Relaxed surfaces of Ag2ZnC4N4S4 (C2/c)

Miller indices refer to the conventional cell with roughly a = 19.7 Å, b = 7.7 Å, c = 7.8 Å, beta = 96.6°. A slab's termination, or an adsorbate's site, needn't be the most stable one. Unless it was free, the lattice is the bulk crystal's, which may come from another functional.

A (101) slab (16 Ag, 32 C, 32 N, 32 S and 8 Zn atoms), relaxed in r2SCAN+rVV10 with the first 60 atoms held:
120
Lattice="7.6472 0 0 0 22.025 0 0 0 30.0306" pbc="T T F"
Ag 3.049 0.578 11.801
Ag 0.775 11.59 11.801
N 6.344 8.045 11.87
N 5.127 19.057 11.87
C 0.416 5.327 12.024
C 3.408 16.339 12.024
S 6.833 4.596 12.813
S 4.638 15.609 12.813
S 0.845 0.999 12.99
S 2.979 12.012 12.99
C 3.541 10.477 13.141
C 0.283 21.49 13.141
Zn 5.089 7.821 13.346
N 3.953 9.399 13.295
Zn 6.382 18.834 13.346
N 7.517 20.412 13.295
N 3.953 6.243 13.396
N 7.517 17.256 13.396
C 3.541 5.165 13.551
C 0.283 16.178 13.551
S 2.979 3.631 13.702
S 0.845 14.643 13.702
S 4.638 0.034 13.878
S 6.833 11.046 13.878
C 0.416 10.316 14.668
C 3.408 21.328 14.668
N 6.344 7.598 14.821
N 5.127 18.61 14.821
Ag 0.775 4.052 14.89
Ag 3.049 15.065 14.89
Ag 4.599 2.316 15.14
Ag 6.872 13.328 15.14
N 1.303 9.783 15.21
N 2.521 20.795 15.21
C 7.231 7.065 15.363
C 4.24 18.077 15.363
S 0.814 6.334 16.152
S 3.01 17.347 16.152
S 6.803 2.737 16.329
S 4.668 13.75 16.329
C 7.365 1.203 16.48
C 4.106 12.215 16.48
N 0.13 0.124 16.634
N 3.694 11.137 16.634
N 3.694 7.981 16.736
Zn 2.558 9.559 16.685
N 0.13 18.994 16.736
Zn 1.265 20.572 16.685
C 4.106 6.903 16.89
C 7.365 17.916 16.89
S 4.668 5.369 17.041
S 6.803 16.381 17.041
S 3.01 1.772 17.217
S 0.814 12.784 17.217
C 4.24 1.041 18.007
C 7.231 12.054 18.007
Ag 6.872 5.79 18.229
N 1.303 9.336 18.16
Ag 4.599 16.803 18.229
N 2.521 20.348 18.16
S 7.591 7.943 6.698
S 3.88 18.955 6.698
C 0.894 7.091 7.713
C 2.93 18.103 7.713
N 1.58 6.45 8.413
Ag 6.598 9.321 8.431
N 2.243 17.463 8.413
Ag 4.873 20.334 8.431
S 4.62 10.303 9.534
S 6.851 21.316 9.534
C 4.097 8.809 9.929
C 7.374 19.822 9.929
Zn 2.596 6.186 10.042
Zn 1.228 17.199 10.042
N 3.653 4.53 10.105
N 0.171 15.543 10.105
C 4.09 3.46 10.239
N 3.706 7.751 10.239
C 7.381 14.473 10.239
N 0.118 18.764 10.239
S 4.69 1.929 10.347
S 6.78 12.941 10.347
S 0.756 9.353 10.495
S 3.067 20.365 10.495
C 7.209 8.606 11.319
C 4.262 19.618 11.319
N 1.283 5.861 11.456
N 2.541 16.874 11.456
Ag 6.599 2.202 11.894
Ag 4.872 13.214 11.894
Ag 2.776 4.166 18.137
Ag 1.048 15.179 18.137
N 5.106 0.507 18.575
N 6.364 11.519 18.575
C 0.438 8.775 18.712
C 3.386 19.787 18.712
S 6.891 8.027 19.535
S 4.58 19.04 19.535
S 0.867 4.439 19.684
S 2.957 15.452 19.684
C 0.266 2.908 19.791
N 3.942 9.629 19.792
C 3.558 13.92 19.791
N 7.529 20.642 19.792
N 7.477 1.838 19.926
N 3.994 12.85 19.926
Zn 6.419 0.181 19.989
Zn 5.051 11.194 19.989
C 3.551 8.571 20.101
C 0.273 19.584 20.101
S 3.027 7.077 20.497
S 0.796 18.09 20.497
Ag 1.049 8.059 21.599
N 6.067 10.93 21.618
Ag 2.775 19.072 21.599
N 5.404 21.943 21.618
C 6.754 10.29 22.317
C 4.717 21.302 22.317
S 0.056 9.438 23.333
S 3.767 20.45 23.333

A (20-1) slab (12 Ag, 24 C, 24 N, 24 S and 6 Zn atoms), relaxed in r2SCAN+rVV10 with the first 32 atoms held:
90
Lattice="7.6472 0 0 3.8236 11.5746 0 0 0 37.182" pbc="T T F"
N 7.517 9.38 15.166
N 7.777 5.692 15.662
C 7.93 10.054 16.021
Ag 6.872 0.196 16.314
N 10.168 7.915 16.457
C 3.408 8.651 16.647
S 0.845 2.1 16.731
S 4.638 9.7 16.883
Zn 8.913 6.526 17.002
S 4.638 3.353 17.122
S 8.492 10.953 17.274
C 3.408 4.402 17.358
N 2.521 5.138 17.548
Ag 3.049 1.282 17.691
C 7.93 2.999 17.984
N 7.777 7.361 18.343
N 7.517 3.673 18.839
C 7.365 8.035 19.198
Ag 4.599 9.751 19.491
N 5.127 5.896 19.634
C 4.24 6.632 19.824
S 6.803 0.08 19.908
S 3.01 7.681 20.06
Zn 6.382 4.507 20.179
S 3.01 1.333 20.299
C 4.24 2.382 20.535
S 6.803 8.934 20.451
N 5.127 3.118 20.725
Ag 8.422 10.838 20.868
C 7.365 0.98 21.161
N 7.517 5.342 21.52
N 7.777 1.654 22.016
S 6.729 8.745 7.228
C 7.605 9.651 8.271
Ag 5.592 7.638 9.011
N 8.242 10.324 8.983
N 6.754 0.706 10.206
C 7.712 1.37 10.315
S 7.959 6.109 10.29
S 1.418 2.271 10.44
Zn 9.273 10.882 10.523
S 4.104 6.884 10.725
C 3.246 8.279 10.864
N 10.27 9.255 11.004
C 7.608 7.194 11.459
Ag 2.04 5.21 11.852
N 8.037 11.51 11.906
N 7.347 7.983 12.283
C 3.759 0.55 12.783
Ag 1.093 2.473 12.969
N 5.107 10.075 13.278
S 6.878 4.152 13.499
C 4.289 10.885 13.469
S 6.998 0.472 13.722
Zn 6.339 8.663 13.783
S 3.148 1.378 14.067
S 3.09 5.249 14.076
C 4.246 6.415 14.118
N 5.089 7.211 14.232
Ag 4.791 3.225 14.542
C 7.393 5.033 14.782
C 7.901 6.001 22.4
Ag 2.857 7.809 22.64
N 2.558 3.823 22.95
C 3.402 4.619 23.064
S 4.557 5.784 23.106
S 4.499 9.656 23.115
Zn 1.308 2.371 23.399
S 8.297 10.561 23.46
C 3.359 0.149 23.713
S 8.417 6.882 23.683
N 2.54 0.959 23.904
Ag 6.554 8.561 24.213
C 3.888 10.483 24.399
N 7.947 3.051 24.899
Ag 5.607 5.824 25.329
N 11.081 11.099 25.276
C 7.686 3.839 25.723
N 5.024 1.779 26.178
C 4.401 2.754 26.318
S 3.543 4.15 26.457
Zn 6.022 0.152 26.659
S 6.229 8.763 26.742
S 7.336 4.924 26.892
C 7.583 9.663 26.867
N 8.541 10.328 26.976
N 7.053 0.71 28.199
Ag 2.055 3.396 28.171
C 7.69 1.382 28.91
S 0.919 2.288 29.954

A (010) slab (12 Ag, 24 C, 24 N, 24 S and 6 Zn atoms), relaxed in r2SCAN+rVV10 with the first 50 atoms held:
90
Lattice="7.5288 0 0 -2.6402 19.537 0 0 0 27.5599" pbc="T T F"
S -0.079 2.615 11.054
Ag 5.276 4.056 11.093
Ag 3.377 15.481 11.093
S 1.203 16.922 11.054
C 3.322 1.603 11.452
C -2.198 17.934 11.452
C 1.606 7.318 11.586
C -0.482 12.219 11.586
N 5.01 8.345 11.738
N 3.643 11.191 11.738
N 1.246 8.345 11.998
N -0.121 11.191 11.998
C 5.371 7.318 12.151
C 3.282 12.219 12.151
C 7.087 1.603 12.284
C 1.566 17.934 12.284
Ag 1.512 4.056 12.643
Ag -0.388 15.481 12.643
S 3.685 2.615 12.682
S 5.945 5.887 12.713
S 2.708 13.65 12.713
S 4.968 16.922 12.682
Zn 0.562 9.768 13.133
N 6.852 0.879 13.171
N 1.801 18.657 13.171
Zn 5.647 0 14.426
N -0.643 8.889 14.389
N 1.767 10.648 14.389
S 0.263 3.882 14.847
S 0.861 15.655 14.847
Ag 4.697 5.712 14.917
S 2.523 7.154 14.878
S -1.399 12.383 14.878
Ag 3.956 13.825 14.917
C -0.878 8.166 15.276
C 2.002 11.371 15.276
C 0.838 2.451 15.409
C 0.286 17.086 15.409
N 4.963 1.423 15.562
N 3.69 18.114 15.562
N 1.199 1.423 15.822
N -0.075 18.114 15.822
C 4.602 2.451 15.974
C 4.051 17.086 15.974
C 2.886 8.166 16.108
C 5.767 11.371 16.108
Ag 0.932 5.712 16.467
S 6.288 7.154 16.506
S 2.365 12.383 16.506
Ag 0.192 13.825 16.467
S -0.285 3.815 7.718
S 1.41 15.722 7.718
S 0.898 7.934 7.865
S 0.226 11.603 7.865
C 0.556 2.45 8.025
C 0.568 17.087 8.025
N 1.119 1.442 8.216
N 0.006 18.095 8.216
C 2.086 8.581 8.769
C -0.961 10.956 8.769
Ag 0.866 5.648 8.858
Ag 0.259 13.889 8.858
Zn 1.882 0 9.262
N 2.936 9.059 9.415
N 5.717 10.478 9.415
Zn 4.326 9.768 10.546
N 3.081 0.891 10.558
N -1.956 18.646 10.558
S 2.185 5.882 11.033
S -1.061 13.655 11.033
S 4.024 3.887 16.527
S 4.629 15.65 16.527
Zn 1.882 0 17.014
N 3.128 8.878 17.002
N 5.525 10.659 17.002
N 3.273 0.709 18.145
N -2.149 18.828 18.145
Zn 4.326 9.768 18.297
Ag 5.343 4.121 18.702
Ag 3.31 15.416 18.702
C 4.123 1.187 18.791
C 4.53 18.35 18.791
N 5.09 8.326 19.344
N 3.563 11.211 19.344
C 5.652 7.318 19.534
C 3.001 12.219 19.534
S 5.31 1.835 19.695
S 3.343 17.702 19.695
S 6.494 5.954 19.842
S 2.159 13.583 19.842

A (130) slab (20 Ag, 40 C, 40 N, 40 S and 10 Zn atoms), relaxed in r2SCAN+rVV10 with the first 98 atoms held:
150
Lattice="7.5288 0 0 -3.9604 29.5539 0 0 0 31.857" pbc="T T F"
N 3.121 7.162 12.051
C 4.051 15.422 12.1
N -0.075 16.461 12.082
Ag 2.056 23.653 12.108
Ag 0.192 12.124 12.167
N 2.323 19.317 12.192
C -1.802 20.355 12.174
N -0.873 28.616 12.223
N 5.532 8.906 12.279
S -0.117 25.088 12.255
N -1.442 19.283 12.45
S 4.625 13.93 12.472
C 1.962 20.282 12.734
C 4.011 26.04 12.781
S -0.079 0.719 12.932
Ag 5.276 2.144 13.157
C -0.638 29.218 13.196
S 2.181 3.968 13.325
Zn 4.326 7.871 13.41
Zn -0.758 17.725 13.392
S 1.387 21.628 13.477
Ag -1.708 23.453 13.645
C 0.246 25.932 13.606
S 3.648 24.877 13.87
C 3.126 29.11 14.021
C 1.606 5.314 14.067
S -1.057 11.666 14.329
N 5.01 6.313 14.352
S 3.685 0.509 14.546
N -1.963 16.69 14.523
C 5.371 5.241 14.628
N 1.246 6.28 14.609
Ag 3.377 13.472 14.635
N 0.481 26.534 14.579
Ag 1.512 1.943 14.694
N 3.643 9.135 14.72
C -0.482 10.174 14.702
S 1.203 14.907 14.783
N 0.447 18.435 14.75
N 2.892 28.279 14.807
S 5.945 3.749 15
N -0.121 9.102 14.978
C 3.282 10.101 15.262
C 5.331 15.859 15.309
S 4.809 20.092 15.46
C 0.682 19.037 15.723
Ag 2.636 21.517 15.685
Zn 0.562 7.544 15.919
S -0.459 23.341 15.853
Zn 1.686 27.244 15.938
S 2.708 11.447 16.004
C 1.566 15.751 16.134
Ag -0.388 13.271 16.172
S 4.968 14.696 16.397
C 4.446 18.929 16.548
C -1.034 24.687 16.595
S 0.263 1.485 16.857
N 2.37 25.686 16.879
N -0.643 6.509 17.05
N 1.801 16.353 17.107
S 1.045 19.881 17.074
N -1.395 25.653 17.137
Ag 4.697 3.291 17.163
Ag -1.128 21.316 17.222
C 2.73 24.614 17.155
N 1.003 28.508 17.248
C -3.122 29.547 17.229
S 2.523 4.725 17.311
N 1.767 8.254 17.278
N 4.212 18.098 17.334
S 3.305 23.122 17.528
N -2.762 28.475 17.505
C 6.651 5.678 17.836
C 0.642 29.474 17.79
S 6.129 9.911 17.987
Ag 3.956 11.335 18.212
C 2.002 8.856 18.251
S 0.861 13.16 18.38
Zn -2.078 26.917 18.447
S 4.028 1.266 18.532
Zn 3.006 17.063 18.465
Ag 0.932 3.09 18.7
C 2.886 5.57 18.661
S 6.288 4.515 18.925
C 5.767 8.748 19.076
C 0.286 14.506 19.123
N 3.69 15.505 19.407
S -2.377 20.858 19.385
N 3.121 6.172 19.634
S 2.365 9.7 19.602
N -3.284 25.882 19.578
Ag 0.192 11.135 19.749
C 4.051 14.433 19.683
N -0.075 15.471 19.665
Ag 2.056 22.664 19.691
N 2.323 18.327 19.775
C -1.802 19.366 19.757
N -0.873 27.626 19.806
S -0.1 16.7 7.573
S -1.095 20.273 8.37
C 0.92 17.302 8.716
S 0.105 24.331 8.787
Ag 0.066 14.743 8.946
C -2.25 19.481 9.199
C -0.737 25.644 9.269
N 1.64 17.72 9.534
N -1.301 26.618 9.588
Ag -1.043 22.381 9.719
S -0.303 2.317 9.783
N 4.452 18.904 9.792
C 0.55 0.93 9.908
N -2.838 29.465 9.965
S 1.016 6.365 10.389
Zn 3.052 18.078 10.843
Zn -2.07 27.902 10.821
S 0.145 10.015 10.856
S 1.071 14.104 11.048
Ag 0.869 3.99 11.126
C 2.236 6.828 11.362
C -1.101 9.367 11.686
C 0.37 15.47 11.665
N 3.659 16.47 11.756
S -2.383 21.851 11.81
N -3.276 26.86 11.985
N 5.524 7.928 19.872
S 4.631 12.937 20.047
N -1.41 18.318 20.101
C 1.878 19.318 20.193
C 3.349 25.421 20.171
C 0.012 27.96 20.495
Ag 5.339 1.244 20.732
S 1.178 20.684 20.809
Zn 4.318 6.886 21.036
Zn -0.804 16.71 21.014
S 2.104 24.773 21.001
S 1.232 28.423 21.468
C 5.658 4.304 21.95
N 5.086 5.323 21.892
S 6.512 2.917 22.074
Ag 3.291 12.407 22.138
N 5.325 15.884 22.065
N 3.549 8.17 22.269
N 0.609 17.068 22.323
C 2.985 9.144 22.588
C 4.498 15.307 22.658
Ag 2.183 20.045 22.911
S 2.144 10.457 23.07
C 1.329 17.486 23.141
S 3.343 14.515 23.487
S 2.348 18.088 24.285

A (13-1) slab (20 Ag, 40 C, 40 N, 40 S and 10 Zn atoms), relaxed in r2SCAN+rVV10 with the first 90 atoms held:
150
Lattice="13.7239 0 0 2.9699 17.0277 0 0 0 30.8876" pbc="T T F"
C 3.672 0.607 11.957
S 10.408 4.206 12.013
N 10.681 8.011 11.98
N 3.858 4.332 12.147
C 11.76 7.617 12.172
S 13.306 7.117 12.405
Zn 12.044 11.389 12.427
C 3.983 14.875 12.375
S 11.288 0.358 12.503
Ag 4.37 11.743 12.464
N 7.774 9.048 12.645
Ag 7.229 14.629 12.724
N 3.556 1.431 12.777
S 14.169 3.259 12.837
C 9.176 4.904 12.842
C 6.925 9.587 13.232
S 15.655 11.233 13.237
N 12.545 13.06 13.297
Ag 11.842 16.89 13.35
N 8.326 5.443 13.429
Ag 11.731 2.749 13.61
Zn 4.057 3.103 13.647
S 4.812 14.133 13.571
S 2.795 7.375 13.669
C 15.087 16.644 13.699
C 4.34 6.874 13.902
N 12.242 10.159 13.927
N 5.419 6.48 14.094
S 5.692 10.286 14.061
C 12.428 13.884 14.117
N 5.827 2.784 14.387
C 15.512 12.408 14.364
S 8.524 16.006 14.42
C 6.906 2.39 14.579
N 15.698 16.133 14.554
S 8.452 1.889 14.811
Zn 7.189 6.162 14.833
C 12.853 9.648 14.781
Ag 13.239 6.515 14.871
S 9.404 12.159 14.91
N 2.92 3.821 15.052
Ag 2.374 9.402 15.131
N 15.395 13.231 15.184
S 12.285 15.059 15.244
C 7.291 16.704 15.249
C 2.071 4.36 15.639
S 10.801 6.006 15.644
N 7.69 7.833 15.704
N 3.472 0.216 15.836
Ag 6.987 11.663 15.757
S 13.682 8.906 15.978
Ag 9.846 14.549 16.017
S 11.664 2.148 16.076
C 10.233 11.417 16.106
Zn 15.896 14.903 16.054
C 13.21 1.647 16.309
N 7.388 4.932 16.334
N 0.565 1.253 16.5
S 14.562 5.059 16.467
C 7.574 8.657 16.524
C 10.657 7.18 16.77
S 3.669 10.779 16.827
N 3.942 14.584 16.794
N 10.843 10.905 16.961
C 5.021 14.19 16.986
Zn 2.335 0.934 17.24
C 7.998 4.42 17.188
S 6.567 13.689 17.218
Ag 8.385 1.288 17.278
S 4.549 6.931 17.316
Ag 11.244 4.174 17.538
N 14.759 15.621 17.459
N 10.541 8.004 17.591
S 7.43 9.831 17.65
C 2.437 11.477 17.656
C 13.91 16.16 18.045
S 5.947 0.778 18.051
N 2.836 2.606 18.11
Ag 2.133 6.435 18.163
N 15.311 12.016 18.242
S 8.827 3.678 18.385
Ag 4.992 9.322 18.423
C 5.379 6.189 18.513
Zn 11.042 9.676 18.461
S 9.78 13.948 18.483
C 11.325 13.447 18.715
N 5.503 16.732 18.74
C 2.72 3.429 18.931
N 12.404 13.053 18.907
S 12.677 16.859 18.874
S 6.264 14.505 7.344
S 9.14 11.54 7.796
C 5.073 15.271 8.148
N 4.195 15.855 8.652
C 9.059 10.374 8.921
Ag 7.493 13.106 8.902
N 14.915 16.856 9.404
C 10.814 0.103 9.514
S 9.213 0.408 9.662
N 9.01 9.529 9.731
S 7.012 4.151 9.928
S 2.72 5.627 9.929
S 1.868 9.853 9.862
Zn 3.036 16.584 9.995
C 7.652 5.603 10.29
Ag 8.974 2.693 10.507
C 14.191 10.338 10.547
N 8.1 6.651 10.554
N 0.543 1.289 10.829
S 6.843 16.456 10.864
N 13.19 10.721 11.014
C 3.404 4.858 11.213
Ag 14.309 5.179 11.213
Ag 2.323 7.862 11.227
Zn 8.888 8.298 11.197
S 7.583 12.541 11.362
N 3.35 15.393 11.541
C 9.14 12.063 11.578
C 0.507 2.108 11.657
N 10.235 11.712 11.763
N 12.851 9.353 19.124
C 5.885 1.929 19.23
N 6.011 5.672 19.347
C 13.945 9.002 19.31
S 1.779 8.524 19.526
Zn 14.197 12.767 19.691
Ag 7.039 13.202 19.661
Ag 8.776 15.886 19.675
C 5.957 16.207 19.674
N 9.896 10.344 19.874
S 2.519 4.609 20.024
N 5.848 2.748 20.059
C 8.895 10.726 20.34
N 14.985 14.413 20.334
Ag 11.141 1.343 20.381
C 15.433 15.461 20.598
Zn 6.326 4.48 20.893
S 7.494 11.211 21.025
S 6.641 15.438 20.959
S 16.074 16.914 20.959
S 10.903 3.629 21.226
N 14.076 11.535 21.157
C 9.301 3.934 21.373
N 8.17 4.209 21.484
Ag 1.869 7.959 21.986
C 14.027 10.691 21.966
N 5.167 5.21 22.235
C 4.288 5.793 22.74
S 13.945 9.525 23.091
S 3.098 6.559 23.544

A (021) slab (16 Ag, 32 C, 32 N, 32 S and 8 Zn atoms), relaxed in r2SCAN+rVV10 with the first 80 atoms held:
120
Lattice="12.1898 0 0 2.1217 13.5589 0 0 0 33.1108" pbc="T T F"
C 4.285 6.681 11.923
C 0.621 1.979 12.231
N 7.441 3.613 12.245
N 12.838 11.831 12.408
S 1.299 3.438 12.559
S 9.703 6.408 12.552
S 3.746 0.122 12.757
C 6.464 3.649 12.884
N 4.706 7.233 12.863
C 12.069 11.092 12.876
N 10.078 2.895 13.442
C 8.321 6.479 13.421
C 4.838 12.594 13.43
S 11.038 10.006 13.548
S 1.296 6.69 13.746
S 5.082 3.719 13.753
N 4.068 11.855 13.897
S 7.51 0.424 14.006
N 7.344 6.514 14.06
C 1.974 8.148 14.074
N 2.484 9.161 14.341
C 10.499 3.447 14.382
Ag 5.046 1.257 14.613
Zn 5.631 7.289 14.579
Ag 11.17 6.627 14.773
Ag 9.571 11.546 14.935
Ag 1.384 3.357 15.095
Zn 2.92 10.884 15.129
C 8.12 1.167 15.326
N 6.067 9.012 15.367
C 6.578 10.025 15.634
N 13.397 11.659 15.648
S 11.109 4.19 15.702
N 4.483 6.318 15.811
S 1.348 0.895 15.955
S 7.255 11.483 15.962
S 9.703 8.167 16.16
N 8.541 1.719 16.266
C 3.714 5.579 16.278
C 12.42 11.694 16.287
C 12.156 0.965 16.824
C 8.672 7.081 16.832
N 3.845 10.94 16.845
S 2.683 4.492 16.951
S 5.13 1.176 17.149
S 11.038 11.765 17.156
N 7.903 6.342 17.3
S 13.466 8.469 17.408
N 11.178 1.001 17.463
C 5.808 2.635 17.477
N 6.319 3.647 17.744
C 4.266 11.492 17.785
Zn 9.466 1.776 17.981
Ag 11.002 9.303 18.015
Ag 2.815 1.113 18.176
Ag 1.216 6.033 18.337
Zn 6.755 5.37 18.532
Ag 7.34 11.402 18.498
C 1.887 9.213 18.729
N 9.902 3.499 18.77
C 10.412 4.511 19.037
N 5.042 6.145 19.051
S 4.876 12.236 19.105
N 8.317 0.804 19.214
S 11.09 5.97 19.364
S 7.304 8.94 19.358
S 1.347 2.654 19.563
C 7.548 0.065 19.681
C 4.065 6.181 19.69
N 2.307 9.765 19.668
C 0.317 1.567 20.235
N 7.68 5.426 20.248
C 5.922 9.011 20.227
S 8.64 12.538 20.354
S 2.683 6.251 20.559
S 11.087 9.222 20.552
N 11.738 0.828 20.702
N 4.945 9.046 20.866
C 11.765 10.68 20.88
C 8.1 5.978 21.187
S 12.138 12.365 6.96
C 12.878 12.719 8.388
Ag 10.324 11.961 8.467
S 11.961 5.704 9.333
N 13.391 12.975 9.406
C 10.995 4.569 9.99
N 10.287 3.743 10.418
S 3.695 6.054 10.524
S 5.825 10.118 10.706
S 9.559 12.116 10.727
C 4.444 10.983 10.802
C 8.115 0.063 10.874
N 3.453 11.599 10.878
N 8.635 1.092 11.019
Zn 14.089 12.716 11.228
Ag 1.117 6.22 11.313
Ag 7.233 12.009 11.501
Zn 9.177 2.872 11.724
Ag 3.583 3.898 11.779
N 0.198 0.932 11.947
N 12.188 11.728 21.164
Ag 8.803 8.762 21.332
Zn 3.209 9.787 21.387
Ag 5.153 0.65 21.61
Ag 11.269 6.439 21.798
Zn 12.608 13.503 21.883
N 3.751 11.567 22.092
N 8.933 1.061 22.233
C 4.271 12.597 22.236
C 7.942 1.676 22.309
S 2.827 0.544 22.384
S 6.561 2.542 22.405
S 8.691 6.606 22.587
N 2.099 8.916 22.693
C 1.391 8.09 23.121
N 13.306 13.243 23.705
S 12.615 6.955 23.778
Ag 2.062 0.698 24.644
C 13.819 13.499 24.722
S 0.247 0.295 26.151

A (201) slab (8 Ag, 16 C, 16 N, 16 S and 4 Zn atoms), relaxed in r2SCAN+rVV10 with the first 30 atoms held:
60
Lattice="7.6472 0 0 3.8236 13.1805 0 0 0 28.9531" pbc="T T F"
N 5.127 5.617 11.598
S 10.626 12.464 11.698
C 7.93 8.291 12.21
C 3.408 3.026 12.435
N 7.517 7.288 12.633
Ag 8.422 13.172 12.741
S 4.638 9.029 12.78
Zn 6.382 5.774 13.082
S 4.638 2.519 13.383
Ag 4.599 11.556 13.423
N 7.517 4.26 13.53
C 3.408 8.522 13.728
C 7.93 3.257 13.953
N 2.521 8.144 14.388
S 0.845 1.81 14.488
S 6.803 12.265 14.465
N 5.127 5.931 14.565
C 7.365 10.819 15
C 4.24 5.553 15.225
N 7.777 9.815 15.423
Ag 3.049 2.519 15.531
S 10.657 11.556 15.57
Zn 8.913 8.301 15.872
Ag 6.872 0.903 16.212
S 3.01 5.047 16.173
N 7.777 6.788 16.32
C 4.24 11.049 16.518
C 7.365 5.784 16.743
S 4.668 1.612 17.255
N 2.521 8.459 17.355
S 4.02 3.857 6.596
C 3.02 3.423 7.81
Ag 5.076 5.685 7.766
S 6.944 7.066 8.564
N 2.296 3.074 8.661
C 7.448 5.78 9.426
S 3.251 6.473 9.696
N 7.818 4.874 10.069
Zn 1.255 3.306 10.282
N 7.851 1.718 10.766
C 4.347 5.986 10.813
Ag 2.866 8.605 10.862
C 7.409 0.722 11.176
S 8.43 9.729 11.608
N 2.543 3.396 11.745
N 5.104 10.679 17.208
S 6.865 4.347 17.345
C 4.062 0.172 17.778
Ag 4.781 5.47 18.091
C 3.301 8.09 18.141
N 7.443 12.358 18.187
Zn 6.392 10.769 18.671
N 7.476 9.201 18.884
S 4.397 7.603 19.257
C 7.846 8.295 19.527
N 5.351 11.002 20.293
S 8.35 7.009 20.39
C 4.627 10.652 21.143
Ag 2.571 8.39 21.188
S 3.627 10.218 22.358

A (401) slab (12 Ag, 24 C, 24 N, 24 S and 6 Zn atoms), relaxed in r2SCAN+rVV10 with the first 50 atoms held:
90
Lattice="7.6472 0 0 3.8236 19.0697 0 0 0 30.6298" pbc="T T F"
C 7.365 12.725 12.064
C 7.231 1.857 12.237
Zn 6.382 18.11 12.422
C 3.408 15.293 12.608
C 3.541 4.425 12.781
N 6.344 1.688 12.978
Ag 6.872 7.902 12.985
S 6.803 11.498 12.999
S 6.833 5.297 13.11
N 7.517 16.794 13.294
N 3.953 3.589 13.479
S 4.638 15.086 13.663
S 4.668 8.885 13.775
Ag 4.599 12.481 13.788
N 5.127 18.694 13.795
C 7.93 15.958 13.992
C 8.063 5.09 14.165
Zn 5.089 2.273 14.351
C 4.24 18.526 14.536
C 4.106 7.658 14.709
N 1.303 4.921 14.906
Ag 8.422 11.135 14.913
S 8.492 14.731 14.927
S 8.461 8.53 15.038
N 3.953 0.957 15.223
N 3.694 6.822 15.407
S 10.657 18.319 15.592
N 6.344 2.858 15.724
S 2.979 12.118 15.703
Ag 10.696 15.714 15.717
C 3.541 0.121 15.921
C 7.231 8.323 16.093
Zn 2.558 5.506 16.279
C 7.231 2.689 16.465
C 3.541 10.891 16.638
N 6.344 8.154 16.835
Ag 6.872 14.368 16.842
S 6.803 17.964 16.855
S 6.833 11.763 16.966
N 3.694 4.19 17.151
N 3.953 10.055 17.335
S 0.814 2.482 17.52
S 4.668 15.351 17.631
Ag 4.599 18.947 17.645
N 1.303 6.091 17.652
C 4.106 3.354 17.849
C 8.063 11.556 18.022
Zn 5.089 8.739 18.207
C 8.063 5.922 18.393
C 4.106 14.124 18.566
S 4.061 14.258 6.845
Ag 5.092 16.377 7.37
S 6.931 17.974 7.674
C 3.033 14.237 8.112
C 7.455 17.026 8.89
N 9.935 14.18 9.013
S 10.908 17.676 8.988
Ag 6.454 0.913 9.463
S 4.506 2.372 9.818
N 7.839 16.368 9.779
C 4.367 17.576 10.193
Zn 8.893 14.924 10.474
C 4.005 1.228 10.868
N 5.155 17.472 11.046
S 0.719 1.978 11.058
Ag 0.999 4.387 11.429
N 7.795 13.566 11.383
N 3.631 0.43 11.636
S 3.077 5.656 11.81
N 10.185 15.433 11.845
S 4.57 2.123 18.82
N 8.934 11.416 18.785
N 4.016 7.35 18.994
Ag 6.648 3.392 19.2
N 3.676 13.283 19.246
S 6.928 5.801 19.571
N 6.316 9.377 19.583
C 3.642 6.551 19.762
Zn 2.578 11.925 20.155
C 7.104 9.272 20.437
S 3.141 5.407 20.812
N 3.632 10.481 20.851
Ag 8.841 6.866 21.167
S 8.21 9.173 21.641
N 9.183 12.669 21.616
C 4.016 9.823 21.74
C 8.438 12.612 22.517
S 4.54 8.875 22.956
Ag 6.379 10.472 23.26
S 7.41 12.591 23.785
